Relaxed crystal structures

C5N6 (P3221), relaxed in r2SCAN+rVV10:
{"group": "P3_221", "cell": {"a": 8.051, "c": 16.194}, "sites": [["C", "6c", 0.0252, 0.3019, 0.1689], ["C", "6c", 0.0641, 0.8059, 0.1168], ["C", "6c", 0.0926, 0.8065, 0.4952], ["C", "6c", 0.1179, 0.3415, 0.4361], ["C", "6c", 0.1741, 0.4376, 0.0628], ["N", "6c", 0.0158, 0.4013, 0.1045], ["N", "6c", 0.0861, 0.7121, 0.426], ["N", "6c", 0.1143, 0.306, 0.7387], ["N", "6c", 0.1556, 0.7646, 0.7192], ["N", "6c", 0.2152, 0.5315, 0.9895], ["N", "6c", 0.2465, 0.6023, 0.9285]]}

RbLaSi(CN2)4 (I-4), relaxed in r2SCAN+rVV10:
{"group": "I-4", "cell": {"a": 8.403, "c": 6.792}, "sites": [["Rb", "2a", 0, 0, 0], ["La", "2c", 0, 0.5, 0.25], ["Si", "2d", 0, 0.5, 0.75], ["C", "8g", 0.1871, 0.2709, 0.6296], ["N", "8g", 0.0941, 0.6272, 0.909], ["N", "8g", 0.1455, 0.7543, 0.3379]]}

Li2C6N9H2Cl (P1), relaxed in r2SCAN+rVV10:
{"group": "P1", "cell": {"a": 6.6, "b": 8.559, "c": 8.559, "alpha": 60.34, "beta": 86.47, "gamma": 88.46}, "sites": [["Li", "1a", 0, 0, 0], ["Li", "1a", -0.0153, 0.1014, 0.356], ["Li", "1a", 0.4848, 0.8412, 0.25], ["Li", "1a", 0.4982, 0.304, 0.1289], ["C", "1a", 0.4645, 0.4294, 0.5953], ["C", "1a", 0.4634, 0.5969, 0.7672], ["C", "1a", 0.4681, 0.2296, 0.5004], ["C", "1a", 0.4683, 0.8907, 0.6732], ["C", "1a", 0.4761, 0.5291, 0.2944], ["C", "1a", 0.4756, 0.6962, 0.9707], ["C", "1a", 0.9678, 0.5643, 0.4821], ["C", "1a", 0.9653, 0.7361, 0.6498], ["C", "1a", 0.973, 0.4697, 0.2824], ["C", "1a", 0.9738, 0.6434, 0.943], ["C", "1a", 0.9749, 0.2662, 0.5845], ["C", "1a", 0.9742, 0.9427, 0.7435], ["N", "1a", 0.4619, 0.2551, 0.6399], ["N", "1a", 0.4573, 0.4491, 0.7449], ["N", "1a", 0.4646, 0.0594, 0.5238], ["N", "1a", 0.462, 0.761, 0.6265], ["N", "1a", 0.472, 0.5688, 0.431], ["N", "1a", 0.4761, 0.3589, 0.3247], ["N", "1a", 0.4703, 0.5547, 0.9408], ["N", "1a", 0.4761, 0.8694, 0.8352], ["N", "1a", 0.4802, 0.6804, 0.1344], ["N", "1a", 0.9608, 0.7134, 0.5027], ["N", "1a", 0.9693, 0.6107, 0.3061], ["N", "1a", 0.9676, 0.5971, 0.814], ["N", "1a", 0.9719, 0.4024, 0.6222], ["N", "1a", 0.967, 0.9109, 0.6048], ["N", "1a", 0.9742, 0.4929, 0.1113], ["N", "1a", 0.9791, 0.8074, 0.9188], ["N", "1a", 0.9787, 0.1037, 0.7323], ["N", "1a", 0.9748, 0.2956, 0.413], ["H", "1a", 0.4406, 0.328, 0.8585], ["H", "1a", 0.4613, 0.053, 0.409], ["H", "1a", 0.9455, 0.8279, 0.3841], ["H", "1a", 0.9762, 0.3797, 0.1014], ["Cl", "1a", 0.2447, 0.092, 0.1549], ["Cl", "1a", 0.7444, 0.0771, 0.1712]]}

LiBa2Al(CN2)4 (P212121), relaxed in r2SCAN+rVV10:
{"group": "P2_12_12_1", "cell": {"a": 6.782, "b": 11.807, "c": 11.832}, "sites": [["Li", "4a", 0.0324, 0.1261, 0.1686], ["Ba", "4a", 0.2053, 0.8779, 0.413], ["Ba", "4a", 0.2143, 0.3795, 0.5948], ["Al", "4a", 0.0255, 0.6216, 0.8341], ["C", "4a", 0.1549, 0.4171, 0.8779], ["C", "4a", 0.1536, 0.9234, 0.1105], ["C", "4a", 0.2202, 0.6719, 0.6419], ["C", "4a", 0.2348, 0.1802, 0.3642], ["N", "4a", 0.0536, 0.9896, 0.0582], ["N", "4a", 0.0693, 0.4972, 0.9265], ["N", "4a", 0.1094, 0.5998, 0.6867], ["N", "4a", 0.1232, 0.1058, 0.3357], ["N", "4a", 0.1471, 0.7458, 0.8973], ["N", "4a", 0.1707, 0.2611, 0.0973], ["N", "4a", 0.2437, 0.1447, 0.6657], ["N", "4a", 0.2364, 0.3403, 0.8301]]}

C12H5N18 (P-1), relaxed in r2SCAN+rVV10:
{"group": "P-1", "cell": {"a": 8.469, "b": 8.66, "c": 9.872, "alpha": 93.7, "beta": 107.41, "gamma": 106.3}, "sites": [["C", "2i", 0.0013, 0.3198, 0.3257], ["C", "2i", 0.0208, 0.8244, 0.3337], ["C", "2i", 0.1363, 0.3217, 0.8903], ["C", "2i", 0.1654, 0.1799, 0.2601], ["C", "2i", 0.2425, 0.1404, 0.7715], ["C", "2i", 0.2679, 0.353, 0.4907], ["C", "2i", 0.3131, 0.4575, 0.1118], ["C", "2i", 0.3457, 0.0445, 0.2104], ["C", "2i", 0.4164, 0.2865, 0.0067], ["C", "2i", 0.4459, 0.2038, 0.4302], ["C", "2i", 0.4653, 0.6278, 0.3557], ["C", "2i", 0.4898, 0.8852, 0.1158], ["H", "2i", 0.165, 0.571, 0.635], ["H", "2i", 0.1754, 0.943, 0.5324], ["H", "2i", 0.2268, 0.6102, 0.2146], ["H", "2i", 0.2428, 0.7002, 0.8041], ["H", "2i", 0.2605, 0.8156, 0.4463], ["N", "2i", 0.0068, 0.7152, 0.2222], ["N", "2i", 0.0194, 0.2169, 0.2256], ["N", "2i", 0.1011, 0.1053, 0.6587], ["N", "2i", 0.1232, 0.3919, 0.4559], ["N", "2i", 0.1479, 0.6486, 0.7073], ["N", "2i", 0.165, 0.4302, 0.0036], ["N", "2i", 0.1654, 0.8674, 0.4451], ["N", "2i", 0.1943, 0.082, 0.1671], ["N", "2i", 0.2638, 0.2473, 0.891], ["N", "2i", 0.2931, 0.2451, 0.3948], ["N", "2i", 0.3301, 0.5664, 0.2274], ["N", "2i", 0.3556, 0.9439, 0.105], ["N", "2i", 0.3665, 0.0759, 0.7682], ["N", "2i", 0.3925, 0.4178, 0.6176], ["N", "2i", 0.4327, 0.7308, 0.4423], ["N", "2i", 0.4408, 0.3925, 0.1203], ["N", "2i", 0.4615, 0.7806, 0.9946], ["N", "2i", 0.471, 0.1026, 0.3398]]}
